Relaxed point defects in TePbSnZn7Mg2O16 (C2221)

Each is one defect in a periodic cell, named by the atoms that it adds and removes. Nearby atoms may have rearranged, and its site needn't be the most stable one. Unless it was free, the lattice is the bulk crystal's, which may come from another functional.

Li in place of one Zn atom (LiMg8O64Pb4Sn4Te4Zn27, charge +1), loosely relaxed in r2SCAN:
112
Lattice="-12.1594 0 0 -6.0797 -6.1662 8.5909 -6.0797 6.1662 8.5909" pbc="T T T"
Sn -4.425 -0.015 0.025
O -10.646 -0.102 1.908
Mg -9.194 -1.516 2.149
Mg -2.973 -1.511 2.149
Li -12.159 -1.373 2.143
O -4.505 -0.152 2.079
O -7.662 -0.153 2.217
O -13.681 -0.097 2.387
Zn -10.657 1.487 3.141
Zn -4.53 1.547 3.127
O -9.16 -1.507 4.178
O -14.979 -1.443 4.214
O -6.233 1.465 4.217
Zn -13.62 -3.061 4.268
O -6.233 -1.512 4.298
O -12.318 -1.384 4.338
Te -13.644 0.01 4.32
Sn -7.738 -0.017 4.272
O -12.318 1.416 4.314
O -9.115 1.481 4.348
Zn -7.784 -3.049 4.382
O -15.041 1.372 4.365
Zn -13.835 3.117 4.406
Zn -4.524 -1.549 5.426
Zn -10.657 -1.49 5.475
O -13.682 0.131 6.253
O -7.679 0.131 6.325
O -7.685 3.043 6.314
Mg -15.278 -4.5 6.377
Zn -6.092 -4.35 6.426
O -13.752 -3.111 6.394
O -7.648 -3.144 6.369
Mg -9.196 1.637 6.391
Pb -6.07 1.666 6.351
O -13.705 3.021 6.403
Pb -12.174 -4.495 6.537
Mg -9.044 -4.529 6.496
O -16.696 -3.145 6.483
O -16.628 0.139 6.5
Mg -15.122 1.664 6.51
Zn -12.149 1.817 6.461
O -10.592 3.023 6.517
O -16.648 3.053 6.493
O -10.556 -3.123 6.574
O -10.636 0.127 6.69
Zn -7.62 -1.543 7.425
Zn -7.585 4.675 7.413
Zn -13.649 -1.472 7.464
Zn -13.719 4.617 7.46
O -15.361 -4.793 8.524
O -9.127 -4.684 8.539
Zn -16.571 -3.048 8.481
O -18.119 1.453 8.506
Zn -10.456 3.117 8.505
O -18.081 4.78 8.547
O -18.084 -4.752 8.572
O -18.112 -1.494 8.564
O -15.217 -1.473 8.643
O -11.986 -1.384 8.619
Sn -16.623 -0.008 8.566
Te -10.649 0.013 8.621
O -11.979 1.431 8.623
O -9.246 1.399 8.562
O -15.32 1.575 8.58
Zn -16.78 3.102 8.62
O -12.009 4.654 8.588
O -12.009 -4.701 8.67
Zn -10.462 -3.109 8.7
O -9.267 -1.367 8.663
O -15.422 4.723 8.673
O -9.083 4.661 8.71
Zn -7.585 -4.675 9.745
Zn -7.551 1.398 9.652
Zn -13.707 1.496 9.712
Zn -13.712 -4.62 9.759
O -10.625 -0.094 10.546
O -16.618 -3.059 10.623
O -16.668 -0.157 10.635
O -10.602 -3.008 10.688
Zn -12.16 -1.809 10.739
Pb -18.235 -1.725 10.728
Mg -15.121 -1.632 10.675
O -17.457 2.969 10.718
O -10.453 3.145 10.677
Pb -12.164 4.433 10.74
O -13.718 -3.008 10.79
Mg -9.2 -1.63 10.801
O -19.807 -0.158 10.845
O -19.009 2.971 10.756
O -13.872 3.142 10.801
O -7.701 -3.055 10.855
O -13.695 -0.096 10.933
Zn -16.766 1.397 11.828
Zn -10.615 1.498 11.765
Zn -13.86 -3.11 12.778
O -9.104 -1.473 12.834
O -15.054 -1.368 12.815
O -18.369 -1.49 12.906
O -12.334 -1.384 12.859
Sn -19.864 -0.002 12.914
Te -13.67 0.013 12.858
O -15.073 1.397 12.917
O -12.342 1.43 12.856
O -21.161 1.581 12.897
O -18.361 1.455 12.971
Zn -10.671 -1.473 14.014
Zn -16.702 -1.543 14.051
O -13.686 0.125 14.788
O -19.852 0.14 14.978
O -22.797 0.131 15.224
O -16.644 0.132 15.152
Te -22.838 0.01 17.157

Li in place of one Zn atom (LiMg8O64Pb4Sn4Te4Zn27, atomic moments summing to 0.9 μB), loosely relaxed in r2SCAN:
112
Lattice="-12.1594 0 0 -6.0797 -6.1662 8.5909 -6.0797 6.1662 8.5909" pbc="T T T"
Te -10.659 -0.002 0.003
O -10.65 -0.119 1.935
O -4.493 -0.154 2.077
O -7.671 -0.152 2.237
O -13.675 -0.116 2.363
Zn -4.559 1.536 3.143
Zn -10.653 1.483 3.156
O -9.1 -1.496 4.225
O -15.043 -1.385 4.243
O -6.218 -1.49 4.311
O -12.333 -1.399 4.289
Te -13.668 0.001 4.293
Sn -7.72 -0.007 4.298
O -12.329 1.405 4.296
O -6.227 1.485 4.286
Zn -7.75 -3.059 4.382
O -15.044 1.388 4.352
O -9.096 1.503 4.354
Zn -13.829 3.116 4.393
Zn -10.655 -1.496 5.431
Zn -4.551 -1.539 5.45
O -13.676 0.123 6.226
O -13.791 -3.107 6.345
Mg -15.279 -4.529 6.398
Zn -6.082 -4.395 6.444
O -7.603 -3.146 6.38
O -7.675 0.148 6.359
Mg -9.212 1.638 6.401
Zn -12.162 1.777 6.45
O -13.699 3.02 6.393
O -7.701 3.051 6.36
Mg -9.044 -4.508 6.515
Pb -12.14 -4.432 6.479
O -16.708 -3.154 6.498
O -10.526 -3.117 6.471
O -16.655 0.148 6.533
Mg -15.116 1.641 6.493
Pb -6.088 1.698 6.462
O -16.627 3.047 6.544
O -10.626 3.016 6.492
O -10.654 0.117 6.646
Zn -13.667 -1.485 7.446
Zn -13.678 4.644 7.432
Zn -7.662 -1.545 7.453
Zn -7.609 4.686 7.457
O -15.366 -4.778 8.54
O -9.131 -4.67 8.532
Zn -16.584 -3.056 8.501
O -9.29 1.381 8.536
O -15.219 1.487 8.533
Zn -10.503 3.115 8.497
Sn -10.528 -6.124 8.604
O -18.071 -4.761 8.593
O -12.049 -4.701 8.617
O -18.111 -1.494 8.574
O -12.026 -1.381 8.596
Sn -16.611 -0.004 8.597
Te -10.654 -0.03 8.578
O -11.983 1.401 8.586
O -18.105 1.483 8.623
O -12.015 4.676 8.571
O -18.077 4.764 8.592
O -15.362 4.782 8.644
Li -10.476 -3.108 8.669
O -15.223 -1.502 8.656
O -9.293 -1.393 8.651
Zn -16.577 3.051 8.687
O -9.155 4.676 8.656
Zn -7.618 -4.679 9.722
Zn -13.678 -4.646 9.727
Zn -13.654 1.48 9.726
Zn -7.636 1.532 9.75
O -10.666 -0.137 10.525
O -10.544 3.11 10.649
O -16.613 -3.052 10.652
O -10.652 -3.028 10.704
Zn -12.147 -1.782 10.68
Pb -18.245 -1.7 10.741
Mg -15.113 -1.635 10.696
O -16.65 -0.153 10.659
O -16.703 3.147 10.684
Zn -18.245 4.381 10.74
Pb -12.157 4.463 10.726
Mg -9.04 4.524 10.692
O -7.706 -3.059 10.845
O -13.672 -3.022 10.794
Mg -9.22 -1.657 10.757
O -7.671 -0.156 10.828
O -19.783 3.147 10.795
O -13.774 3.108 10.83
Mg -15.284 4.522 10.781
O -13.656 -0.136 10.949
Zn -16.715 1.539 11.744
Zn -10.645 1.477 11.732
Zn -13.812 -3.107 12.81
O -9.102 -1.496 12.821
O -15.034 -1.391 12.83
Zn -19.9 3.049 12.797
O -18.375 -1.489 12.908
O -12.328 -1.415 12.887
Sn -19.872 0.003 12.892
Te -13.659 -0.004 12.89
O -15.029 1.378 12.931
O -12.318 1.392 12.884
O -21.266 1.492 12.947
O -18.383 1.49 12.877
Zn -10.647 -1.492 14.029
Zn -16.707 -1.522 14.059
O -13.663 0.12 14.821
O -19.825 0.161 14.949
O -16.647 0.153 15.124
O -22.811 0.119 15.25

Li in place of one Zn atom (LiMg16O128Pb8Sn8Te8Zn55, charge -1), relaxed in r2SCAN:
224
Lattice="12.1594 0 8.5909 -12.1594 0 8.5909 0 -12.3323 8.5909" pbc="T T T"
O 1.514 -0.115 1.93
Zn 0.001 -1.805 2.147
O -1.51 -0.117 2.366
Zn -1.668 -3.114 4.198
O 3.055 -1.496 4.236
O -2.876 -1.385 4.242
O -0.135 -4.676 4.273
O -0.162 -1.403 4.292
Sn 4.447 -0.004 4.296
Zn 1.508 -1.487 5.443
Zn -4.536 -1.518 5.472
O -1.616 -3.111 6.349
O -1.588 -6.011 6.352
Mg -3.127 -4.525 6.393
Pb -0.002 -4.465 6.441
O 4.537 -3.148 6.392
O 1.59 -6.009 6.53
Mg 3.13 -4.526 6.49
O -4.531 -3.148 6.491
O 1.619 -3.116 6.543
Zn -1.54 -7.699 7.428
Zn -7.596 -1.519 7.433
Zn 4.543 -1.538 7.437
Zn -1.525 -1.475 7.453
Zn 1.672 -9.215 8.495
O -3.202 -4.778 8.531
O 3.028 -4.673 8.53
Zn 7.745 -3.071 8.502
Zn -4.414 -3.033 8.488
O 0.162 -10.934 8.589
O 0.135 -7.65 8.567
O -3.199 -7.552 8.645
Te -4.577 -6.165 8.586
Sn 1.636 -6.165 8.59
O -5.918 -4.766 8.584
O 6.261 -4.76 8.588
O 0.139 -4.676 8.612
O -5.929 -1.488 8.573
O 6.216 -1.489 8.575
O -9.277 -1.385 8.644
O 0.165 -1.401 8.593
Te -10.654 -0.001 8.59
Sn 7.712 -0.004 8.593
O 3.021 -7.657 8.652
Zn 1.671 -3.115 8.691
O -3.065 -1.487 8.659
O 9.102 -1.497 8.657
O 2.881 -1.385 8.65
Zn -1.51 -10.849 9.739
Zn -7.591 -4.677 9.733
Zn 4.591 -4.687 9.731
Zn -1.542 -4.628 9.744
O -4.564 -6.279 10.517
O 7.602 -6.281 10.519
O 1.519 -0.114 10.525
O 1.615 -9.216 10.639
O 1.588 -6.317 10.65
O -4.463 -3.054 10.644
O 7.701 -3.05 10.649
O -4.529 -9.191 10.684
Zn -6.075 -7.97 10.74
Zn 6.1 -8.046 10.676
Pb 0 -7.864 10.736
Mg 3.13 -7.804 10.691
O -10.609 -3.021 10.681
O 1.551 -3.018 10.689
Zn 0.001 -1.799 10.741
Pb -6.077 -1.693 10.733
Pb 6.084 -1.699 10.748
Mg -2.954 -1.638 10.692
Mg 9.208 -1.642 10.696
O -4.486 -0.162 10.668
O 7.671 -0.15 10.655
O -1.616 -9.216 10.832
O 4.511 -9.199 10.795
Mg -3.126 -7.806 10.781
O -1.586 -6.315 10.821
O -7.694 -3.051 10.835
O 4.467 -3.053 10.835
O -1.546 -3.02 10.792
O 10.613 -3.025 10.79
Mg -9.203 -1.641 10.784
Mg 2.96 -1.638 10.79
O -7.675 -0.158 10.83
O 4.495 -0.152 10.836
O -7.597 -6.275 10.952
O 4.56 -6.281 10.953
O -1.506 -0.116 10.962
Zn 1.515 -10.845 11.739
Zn -4.569 -4.679 11.741
Zn 7.594 -4.694 11.729
Zn -10.619 -4.632 11.726
Zn 1.549 -4.632 11.731
Zn -4.545 -10.795 11.751
Zn -7.736 -9.283 12.798
Zn 4.42 -9.282 12.787
O -3.018 -7.651 12.811
O 9.144 -7.658 12.821
O 3.199 -7.552 12.831
O -8.96 -7.549 12.825
Zn -1.667 -3.116 12.79
O 3.067 -1.488 12.828
O -2.874 -1.39 12.835
Te -1.502 -12.33 12.89
O -2.871 -10.947 12.939
O -0.158 -10.932 12.884
O 5.938 -10.854 12.873
O -6.215 -10.838 12.88
O -0.13 -7.651 12.902
O -6.245 -7.56 12.874
O 5.911 -7.578 12.883
Te -7.584 -6.164 12.883
Sn -1.629 -6.166 12.885
Te 4.584 -6.173 12.877
Sn 10.526 -6.168 12.879
O -8.961 -4.778 12.94
O -6.245 -4.761 12.885
O 3.206 -4.781 12.944
O 5.92 -4.767 12.885
O -3.021 -4.674 12.947
O -0.133 -4.678 12.862
O 9.139 -4.673 12.946
O -6.216 -1.493 12.908
O 5.949 -1.49 12.915
O -0.159 -1.406 12.89
Te -1.498 -0.002 12.89
O 3.055 -10.844 12.953
Zn -1.673 -9.215 12.985
Zn -7.739 -3.051 12.983
Zn 4.417 -3.051 12.985
Zn -10.613 -7.7 14.044
Zn -4.568 -7.656 14.026
Zn 1.541 -7.703 14.044
Zn 7.588 -7.66 14.012
Zn -4.538 -1.535 14.041
Zn 1.519 -1.486 14.033
O -1.505 -12.215 14.816
O -7.598 -6.05 14.812
O 4.567 -6.052 14.812
O -7.704 -9.269 14.935
O 4.464 -9.285 14.939
O -1.587 -6.016 14.944
O -1.616 -3.118 14.936
O -7.66 -12.165 14.955
O 4.489 -12.184 14.95
Mg -9.196 -10.689 14.991
Mg 2.955 -10.694 14.99
Pb 6.083 -10.637 15.033
Zn -0.001 -10.528 15.038
O -1.532 -9.303 14.971
O 10.613 -9.313 14.979
Mg -3.129 -4.532 14.992
Pb -0.002 -4.473 15.034
Zn -6.073 -4.371 15.045
Zn 6.081 -4.363 15.028
O 4.534 -3.141 14.985
O -4.488 -12.177 15.13
O 7.671 -12.183 15.124
Mg -2.959 -10.665 15.108
Mg 9.209 -10.696 15.079
Pb -6.056 -10.593 15.074
O -10.61 -9.311 15.09
O -4.444 -9.283 15.054
O 1.552 -9.313 15.09
O 7.698 -9.282 15.131
O 1.593 -6.014 15.12
Mg 3.132 -4.526 15.078
O -4.529 -3.143 15.087
O 1.617 -3.119 15.129
O -4.568 -6.052 15.244
O 7.597 -6.058 15.247
O 1.519 -12.221 15.254
Zn -1.587 -7.708 16.045
Zn 4.57 -7.651 16.031
Zn -7.576 -7.647 16.044
Zn -1.513 -1.492 16.039
O -9.285 -10.946 17.128
O 2.885 -10.948 17.128
O -3.035 -10.847 17.114
O 9.105 -10.845 17.119
Zn 1.663 -9.218 17.088
O -3.2 -4.784 17.118
O 3.021 -4.678 17.117
Sn -4.439 -12.283 17.198
Te 1.504 -12.331 17.186
O -5.968 -10.871 17.212
O 0.171 -10.928 17.185
O 6.216 -10.847 17.203
O 0.133 -7.656 17.159
O 3.025 -7.658 17.242
O -3.201 -7.553 17.241
O 6.245 -7.57 17.182
O -5.941 -7.547 17.188
Te -4.57 -6.2 17.179
Sn 1.628 -6.171 17.181
O 0.137 -4.678 17.203
O 0.166 -1.404 17.182
Li -4.379 -9.286 17.298
Zn 7.747 -9.285 17.277
Zn 1.669 -3.116 17.273
Zn -7.602 -10.805 18.332
Zn -1.538 -10.841 18.321
Zn 4.542 -10.801 18.346
Zn -1.556 -4.639 18.331
O 1.622 -9.216 19.233
O 1.593 -6.319 19.242
O -4.523 -9.204 19.3
Pb 0.001 -7.865 19.327
Mg -3.14 -7.846 19.346
Mg 3.129 -7.807 19.283
O -1.598 -9.225 19.445
O 4.536 -9.186 19.385
O -1.583 -6.322 19.414
Zn -4.539 -10.786 20.308
Zn 1.514 -10.844 20.334
Sn 4.464 -12.324 21.493
O -2.872 -10.955 21.543
O -0.155 -10.937 21.487
O 3.059 -10.84 21.542
O -0.129 -7.649 21.5
Zn -1.67 -9.219 21.571
O -1.508 -12.225 23.413
Zn 0.004 -10.53 23.624
O 1.517 -12.219 23.842
